Relaxed surfaces of Ba4Na2O5 (P-1)

Miller indices refer to the conventional cell with roughly a = 5.6 Å, b = 6.9 Å, c = 6.9 Å, alpha = 80.4°, beta = 65.9°, gamma = 65.9°. A slab's termination, or an adsorbate's site, needn't be the most stable one. Unless it was free, the lattice is the bulk crystal's, which may come from another functional.

A (010) slab (8 Ba, 4 Na and 10 O atoms), relaxed in r2SCAN+rVV10 with the first 10 atoms held:
22
Lattice="5.5438 0 0 -2.6803 6.0521 0 0 0 27.4311" pbc="T T F"
Na 3.954 0.456 11.551
Ba 0.665 2.682 11.815
O 3.36 2.603 11.879
Ba -1.925 5.014 12.974
O 0.813 5.049 13.232
O 0.551 1.458 14.199
Ba 3.288 1.493 14.457
Ba 0.698 3.825 15.616
O 3.548 3.904 15.553
Na -2.59 6.051 15.88
Ba 0.194 1.297 8.215
O 3.243 1.368 8.333
O 0.289 3.442 9.35
Na -0.066 5.626 9.356
Ba 3.088 3.514 9.452
O 0.49 0.083 10.492
O 3.554 0.372 16.939
Ba 3.819 2.993 17.979
Na 1.43 0.881 18.075
O 1.075 3.065 18.081
O -1.879 5.139 19.099
Ba 1.17 5.211 19.216
